Relaxed structures from a DFT study of the aqueous cleavage of the Si-O bond of Si(OSiH3)2F-OSiH3 (a cluster model of SiO2) by water (helped by H2PO4⁻); 3 further explicit waters

They can include metastable forms and fragments. Learned potentials proposed many of the starting structures.

The reactants' complex (1 F, 19 H, 11 O, 1 P and 4 Si atoms, charge -1, singlet), relaxed in B3LYP-D4 in a continuum of water:
36
pbc="F F F"
F 1.165 3.271 3.127
Si 0.784 2.242 1.949
O 0.695 3.121 0.613
Si 1.029 3.255 -1.005
O -0.667 1.627 2.35
Si -1.351 0.579 3.457
O 1.942 1.134 1.958
Si 2.622 -0.276 1.429
O 1.553 -0.758 -2.389
O -1.962 0.048 -2.005
P -1.412 0.25 -0.621
O -1.926 -0.888 0.375
O -2.172 1.544 -0.037
O 0.079 0.408 -0.482
O 0.237 -3.185 -2.183
O -0.476 -3.076 0.419
O -2.287 -2.417 -3.01
H -0.19 3.039 -1.808
H 2.112 2.33 -1.397
H 1.491 4.65 -1.204
H -1.157 1.139 4.814
H -0.69 -0.74 3.358
H -2.787 0.488 3.134
H 3.107 -0.121 0.044
H 3.768 -0.549 2.329
H 1.649 -1.384 1.531
H 1.021 -0.279 -1.696
H 1.322 -0.324 -3.224
H -1.346 -1.714 0.406
H -1.81 1.809 0.832
H -0.653 -2.98 -2.558
H 0.748 -2.349 -2.307
H -0.153 -3.159 -0.522
H 0.323 -2.929 0.949
H -2.201 -1.488 -2.661
H -2.406 -2.319 -3.966

The products' complex (1 F, 19 H, 11 O, 1 P and 4 Si atoms, charge -1, singlet), relaxed in B3LYP-D4 in a continuum of water:
36
pbc="F F F"
F 0.603 3.215 1.833
Si 0.057 2.01 0.909
O -1.477 1.811 1.313
Si -2.858 1.161 1.924
O 0.234 2.506 -0.605
Si 0.903 2.694 -2.095
O -1.373 -0.31 -1.168
Si -2.459 0.453 -2.148
O 3.24 -2.518 0.827
O 0.057 -1.577 2.383
P -0.431 -2.725 1.374
O 0.63 -2.928 0.309
O -1.759 -2.153 0.688
O -0.821 -3.903 2.205
O 3.01 -0.02 -0.112
O 0.923 0.689 1.255
O 1.006 -1.193 -1.728
H -2.527 0.141 2.943
H -3.639 0.553 0.825
H -3.64 2.256 2.543
H 0.623 4.072 -2.558
H 0.296 1.719 -3.028
H 2.365 2.469 -2.018
H -3.798 -0.115 -1.862
H -2.114 0.231 -3.574
H -2.49 1.912 -1.883
H 3.247 -0.911 0.268
H 2.275 -2.724 0.699
H 0.891 -1.878 -1.018
H -1.616 -1.444 -0.004
H 1.739 -0.641 -1.392
H 3.816 0.518 -0.108
H 1.766 0.474 0.742
H 0.371 -0.742 1.944
H -0.436 -0.53 -1.468
H 3.386 -2.573 1.784

An intermediate (1 F, 19 H, 11 O, 1 P and 4 Si atoms, charge -1, singlet), relaxed in B3LYP-D4 in a continuum of water:
36
pbc="F F F"
F 1.551 1.467 2.708
Si 0.6 1.081 1.32
O 0.918 2.565 0.663
Si 0.382 3.376 -0.668
O -0.746 0.875 2.299
Si -0.906 0.894 3.951
O 1.6 -0.209 0.973
Si 2.833 -0.914 1.824
O 1.796 -1.092 -1.724
O -2.075 -0.207 -1.798
P -1.645 -0.203 -0.368
O -1.408 -1.642 0.215
O -2.796 0.388 0.553
O -0.394 0.661 -0.135
O 0.021 -3.123 -1.312
O 0.096 0.255 -3.474
O -1.878 -2.554 -3.25
H -1.095 3.489 -0.687
H 0.849 2.741 -1.924
H 0.963 4.738 -0.586
H -0.614 2.234 4.51
H -0.04 -0.124 4.587
H -2.326 0.56 4.215
H 3.239 -2.105 1.042
H 3.996 -0.005 1.954
H 2.379 -1.344 3.167
H 1.661 -0.684 -0.844
H 1.244 -0.56 -2.344
H -0.816 -2.262 -0.359
H -2.39 0.692 1.398
H -0.583 -3.079 -2.091
H 0.745 -2.475 -1.519
H 0.299 1.203 -3.458
H -0.717 0.166 -2.925
H -2.685 -3.082 -3.16
H -2.058 -1.721 -2.753

An intermediate (1 F, 19 H, 11 O, 1 P and 4 Si atoms, charge -1, singlet), relaxed in B3LYP-D4 in a continuum of water:
36
pbc="F F F"
F -0.52 -2.863 0.269
Si 0.184 -1.282 0.326
O 1.107 -1.702 1.627
Si 1.224 -3.037 2.591
O -1.301 -0.577 0.586
Si -2.811 -1.276 0.672
O 0.669 -1.421 -1.267
Si 0.963 -2.767 -2.2
O -1.748 2.167 0.499
O 0.232 2.725 -3.94
P -0.067 2.038 -2.652
O -1.414 2.664 -2.068
O -0.425 0.498 -2.961
O 0.995 2.042 -1.564
O 1.095 1.974 2.374
O 1.144 3.889 0.446
O 1.023 0.34 0.352
H 2.211 -2.712 3.648
H -0.078 -3.355 3.224
H 1.703 -4.21 1.822
H -3.148 -1.968 -0.592
H -2.9 -2.214 1.813
H -3.757 -0.157 0.884
H 1.719 -2.289 -3.38
H -0.302 -3.391 -2.649
H 1.777 -3.745 -1.443
H -1.487 1.224 0.596
H -1.041 2.668 0.934
H -1.567 2.464 -1.092
H -0.044 -0.142 -2.317
H 1.932 1.957 2.863
H 1.142 2.775 1.79
H 1.052 3.294 -0.341
H 0.404 4.512 0.384
H 1.048 0.887 1.201
H 0.985 0.988 -0.435

An intermediate (1 F, 19 H, 11 O, 1 P and 4 Si atoms, charge -1, singlet), relaxed in B3LYP-D4 in a continuum of water:
36
pbc="F F F"
F 1.271 -2.277 0.955
Si -0.098 -1.33 0.502
O -0.237 -2.18 -0.928
Si 0.587 -3.389 -1.675
O -0.911 -1.852 1.855
Si -2.462 -1.753 2.393
O -1.483 -0.31 -0.013
Si -2.321 -0.469 -1.427
O 0.851 0.063 0.574
O -1.413 4.152 2.084
P -0.983 3.019 1.24
O -0.639 3.505 -0.222
O -2.098 1.915 1.134
O 0.306 2.305 1.808
O 0.851 1.781 -1.516
O 3.613 1.989 -1.173
O 3.52 0.093 0.817
H 1.996 -3.004 -1.938
H -0.092 -3.632 -2.971
H 0.562 -4.641 -0.88
H -3.433 -2.177 1.355
H -2.573 -2.675 3.55
H -2.799 -0.383 2.848
H -1.48 -0.214 -2.623
H -2.99 -1.784 -1.561
H -3.376 0.577 -1.386
H 0.526 1.422 1.366
H 1.826 -0.069 0.728
H -0.1 2.86 -0.785
H -1.831 1.028 0.7
H 0.806 1.05 -0.848
H 0.495 1.417 -2.341
H 3.823 2.877 -0.846
H 2.651 2.015 -1.382
H 3.651 0.769 0.105
H 3.979 -0.7 0.503

An intermediate (1 F, 19 H, 11 O, 1 P and 4 Si atoms, charge -1, singlet), relaxed in B3LYP-D4 in a continuum of water:
36
pbc="F F F"
F 1.321 -2.272 0.995
Si 0.001 -1.337 0.504
O -0.25 -2.227 -0.866
Si 0.396 -3.563 -1.584
O -0.875 -1.676 1.852
Si -2.422 -1.659 2.411
O -1.463 -0.271 -0.166
Si -2.259 -0.578 -1.617
O 0.882 0.073 0.476
O -1.585 3.915 2.36
P -1.053 2.923 1.388
O -0.408 3.726 0.161
O -2.029 1.891 0.839
O 0.169 2.136 2.066
O 0.847 1.99 -1.45
O 3.618 2.062 -1.265
O 3.515 0.186 0.731
H 1.817 -3.334 -1.938
H -0.388 -3.803 -2.818
H 0.29 -4.743 -0.693
H -3.363 -2.153 1.378
H -2.472 -2.559 3.587
H -2.818 -0.294 2.826
H -1.343 -0.465 -2.771
H -2.933 -1.89 -1.587
H -3.28 0.493 -1.705
H 0.469 1.357 1.525
H 1.869 -0.004 0.628
H 0.021 3.133 -0.519
H -1.675 0.686 0.297
H 0.777 1.21 -0.845
H 0.431 1.723 -2.284
H 3.892 2.94 -0.959
H 2.646 2.133 -1.414
H 3.658 0.855 0.014
H 3.997 -0.605 0.444
